Relaxed surfaces of GeO2 (P-62c)

Miller indices refer to the conventional cell with roughly a = 7.3 Å, c = 5.7 Å. A slab's termination, or an adsorbate's site, needn't be the most stable one. Unless it was free, the lattice is the bulk crystal's, which may come from another functional.

A (10-10) slab (12 Ge and 24 O atoms), relaxed in r2SCAN with the first 13 atoms held:
36
Lattice="5.5952 0 0 0 7.4826 0 0 0 26.0046" pbc="T T F"
Ge 4.196 2.562 11.038
O 4.196 4.306 11.211
O 0 1.875 11.806
O 2.798 1.875 11.806
O 1.399 4.306 12.402
Ge 1.399 2.562 12.574
O 0 6.545 13.43
O 2.798 6.545 13.43
Ge 1.399 5.536 13.641
O 1.399 2.104 14.26
Ge 4.196 6.867 14.409
O 4.196 1.073 14.855
O 1.399 4.814 15.238
O 0.01 2.499 6.967
O 2.788 2.499 6.967
O 1.399 7.342 7.466
Ge 1.399 1.649 7.598
Ge 4.196 2.924 7.911
O 4.196 4.631 8.302
Ge 1.399 7.178 9.263
O 1.399 1.482 9.375
O 4.196 1.998 9.387
Ge 4.196 5.446 9.863
O 0.019 6.437 10.005
O 2.779 6.437 10.005
Ge 1.399 3.126 15.685
O 4.196 5.844 15.832
Ge 4.196 1.796 16.449
O 0.002 2.798 16.665
O 2.796 2.798 16.665
Ge 4.196 6.299 17.523
O 4.196 0.56 17.683
O 0.042 5.63 18.243
O 2.756 5.63 18.243
Ge 1.399 6.483 18.947
O 1.399 0.241 19.989

A (10-10) slab (12 Ge and 24 O atoms), relaxed in r2SCAN:
36
Lattice="5.5952 0 0 0 7.4826 0 0 0 26.8603" pbc="T T F"
O 3.008 1.786 6.809
O 1.597 4.331 7.607
Ge 2.098 2.668 7.816
O 5.353 6.316 8.484
Ge 1.282 5.549 8.83
O 2.54 6.747 8.752
O 1.487 2.172 9.384
Ge 4.082 6.875 9.54
O 4.318 1.071 9.978
O 1.256 4.833 10.434
Ge 1.456 3.15 10.847
O 4.103 5.863 10.975
Ge 4.256 1.796 11.576
O 2.973 2.97 11.687
O 0.163 2.624 11.883
Ge 4.024 6.32 12.655
O 4.011 0.585 12.807
O 2.588 5.641 13.363
O 5.386 5.641 13.497
O 1.214 0.585 14.053
Ge 1.226 6.32 14.206
O 2.961 2.624 14.978
O 0.176 2.97 15.173
Ge 1.458 1.796 15.285
O 1.305 5.863 15.885
Ge 4.253 3.15 16.014
O 4.054 4.833 16.426
O 1.52 1.071 16.882
Ge 1.285 6.875 17.32
O 4.285 2.172 17.477
Ge 4.08 5.549 18.031
O 5.337 6.747 18.108
O 2.555 6.316 18.376
Ge 4.895 2.668 19.044
O 4.395 4.331 19.253
O 0.211 1.786 20.052

A (11-20) slab (36 Ge and 72 O atoms), relaxed in r2SCAN with the first 40 atoms held:
108
Lattice="11.1904 0 0 0 12.9603 0 0 0 25.1239" pbc="T T F"
O 1.399 3.432 10.691
O 6.994 3.432 10.691
O 4.196 9.529 10.691
O 9.792 9.529 10.691
O 1.399 0.595 11.199
O 6.994 0.595 11.199
O 4.196 12.365 11.199
O 9.792 12.365 11.199
Ge 1.399 3.877 12.38
Ge 6.994 3.877 12.38
Ge 4.196 9.083 12.38
Ge 9.792 9.083 12.38
O 0 4.856 12.702
O 2.798 4.856 12.702
O 5.595 4.856 12.702
O 8.393 4.856 12.702
O 0 8.104 12.702
O 2.798 8.104 12.702
O 5.595 8.104 12.702
O 8.393 8.104 12.702
Ge 1.399 0.768 12.943
Ge 6.994 0.768 12.943
Ge 4.196 12.192 12.943
Ge 9.792 12.192 12.943
O 1.399 2.453 13.402
O 6.994 2.453 13.402
O 4.196 10.507 13.402
O 9.792 10.507 13.402
O 0 0 13.63
O 2.798 0 13.63
O 5.595 0 13.63
O 8.393 0 13.63
Ge 4.196 4.645 13.71
Ge 9.792 4.645 13.71
Ge 1.399 8.315 13.71
Ge 6.994 8.315 13.71
O 4.196 3.049 14.433
O 9.792 3.049 14.433
O 1.399 9.912 14.433
O 6.994 9.912 14.433
O 10.026 3.657 7.32
O 6.76 9.304 7.32
O 9.354 4.953 7.501
O 7.431 8.008 7.501
O 4.224 4.239 7.823
O 1.371 8.721 7.823
Ge 9.826 2.718 8.841
Ge 6.959 10.242 8.841
O 11.183 1.632 8.979
O 8.41 1.7 8.951
O 2.841 1.78 8.957
O 5.566 1.779 8.962
Ge 4.206 2.879 8.995
Ge 1.39 10.081 8.995
O 0.029 11.181 8.962
O 2.754 11.18 8.957
O 5.602 11.329 8.979
O 8.376 11.26 8.951
Ge 9.748 5.567 9.149
Ge 7.038 7.393 9.149
Ge 4.191 5.454 9.151
O 2.798 6.48 9.172
Ge 1.404 7.506 9.151
O 0.024 6.472 9.317
O 5.572 6.489 9.317
O 8.393 6.48 9.735
Ge 1.417 1.845 9.965
Ge 6.996 1.847 9.963
O 9.842 4.035 10.014
O 6.944 8.925 10.014
Ge 4.179 11.116 9.965
Ge 9.79 11.113 9.963
O 4.178 4.09 10.314
O 1.417 8.87 10.314
O 4.197 5.887 14.939
O 9.8 5.894 14.934
O 1.398 7.073 14.939
O 6.985 7.066 14.934
Ge 4.422 2.598 16.116
Ge 9.963 2.614 16.124
Ge 6.823 10.347 16.124
Ge 1.173 10.362 16.116
O 0.504 2.237 16.18
O 5.091 10.723 16.18
O 6.017 1.932 16.31
O 10.769 11.028 16.31
O 3.165 1.423 16.534
O 2.43 11.538 16.534
O 8.851 1.387 16.64
O 7.934 11.573 16.64
Ge 4.194 5.704 16.678
Ge 9.789 5.713 16.675
Ge 6.997 7.247 16.675
Ge 1.402 7.256 16.678
O 4.168 4.011 17.134
O 9.722 4.032 17.139
O 1.427 8.949 17.134
O 7.063 8.929 17.139
Ge 1.548 1.271 17.176
Ge 4.047 11.69 17.176
O 0 6.486 17.368
O 2.798 6.48 17.373
O 5.595 6.475 17.368
O 8.393 6.48 17.372
Ge 7.173 1.195 17.515
Ge 9.613 11.765 17.515
O 0.951 0.36 18.392
O 4.644 12.6 18.392

A (21-30) slab (30 Ge and 60 O atoms), relaxed in r2SCAN with the first 47 atoms held:
90
Lattice="5.5952 0 0 0 19.7971 0 0 0 28.623" pbc="T T F"
O 1.399 1.185 11.587
O 0 8.842 11.643
O 2.798 8.842 11.643
O 0 13.786 11.637
O 2.798 13.786 11.637
O 4.196 0.016 11.811
O 4.196 16.932 11.849
O 4.196 11.334 11.876
Ge 1.399 4.631 12.126
O 0 5.653 12.256
O 2.798 5.653 12.256
Ge 1.399 9.24 12.593
O 1.399 10.944 13.001
Ge 1.399 1.684 13.266
Ge 4.196 5.636 13.287
O 1.399 3.426 13.398
Ge 4.196 0.176 13.557
Ge 4.196 16.813 13.591
O 1.399 8.255 14.036
O 0 1.06 14.086
O 2.798 1.06 14.086
O 0 15.913 14.092
O 2.798 15.913 14.092
O 4.196 4.205 14.298
O 4.196 7.086 14.261
O 4.196 18.404 14.325
Ge 1.399 11.701 14.575
O 0 12.723 14.706
O 2.798 12.723 14.706
Ge 1.399 16.31 15.043
O 1.399 18.015 15.45
Ge 1.399 8.755 15.716
Ge 4.196 12.707 15.736
O 1.399 10.496 15.847
Ge 4.196 4.087 16.04
Ge 4.196 7.246 16.006
O 0 3.186 16.541
O 2.798 3.186 16.541
O 0 8.13 16.535
O 2.798 8.13 16.535
O 1.399 15.326 16.485
O 4.196 11.275 16.747
O 4.196 14.157 16.71
O 4.196 5.678 16.774
Ge 1.399 18.772 17.024
O 0 19.794 17.155
O 2.798 19.794 17.155
O 4.196 4.354 8.356
Ge 4.196 2.823 8.891
O 2.837 1.775 9.23
O 5.556 1.775 9.23
O 4.196 11.969 9.466
O 1.399 15.486 9.484
O 0.037 18.205 9.839
O 2.76 18.205 9.839
Ge 1.399 2.162 10.142
Ge 1.399 17.141 10.183
O 1.399 3.867 10.555
Ge 4.196 18.34 10.83
Ge 4.196 12.873 10.945
Ge 1.399 14.716 11.132
Ge 4.196 9.817 11.2
O 1.399 16.397 11.798
Ge 1.399 3.497 17.526
O 1.399 5.192 18.043
Ge 4.196 0.33 18.138
Ge 1.399 15.825 18.161
O 1.399 17.562 18.298
Ge 4.196 11.157 18.491
Ge 4.196 14.318 18.454
O 4.196 2.025 18.643
O 1.399 2.439 18.895
O 0.041 10.271 18.914
O 2.757 10.271 18.914
O 0.008 15.182 18.987
O 2.79 15.182 18.987
O 4.196 12.742 19.229
O 4.196 4.315 19.743
Ge 1.399 5.772 19.683
Ge 4.196 5.948 19.855
O 0.043 6.893 19.904
O 2.755 6.893 19.904
O 4.196 19.647 19.864
Ge 1.399 10.475 19.993
Ge 4.196 1.595 20.37
Ge 1.399 2.801 20.608
O 1.399 4.546 20.918
O 2.801 2.054 21.317
O 5.591 2.054 21.317
O 1.399 10.635 21.606
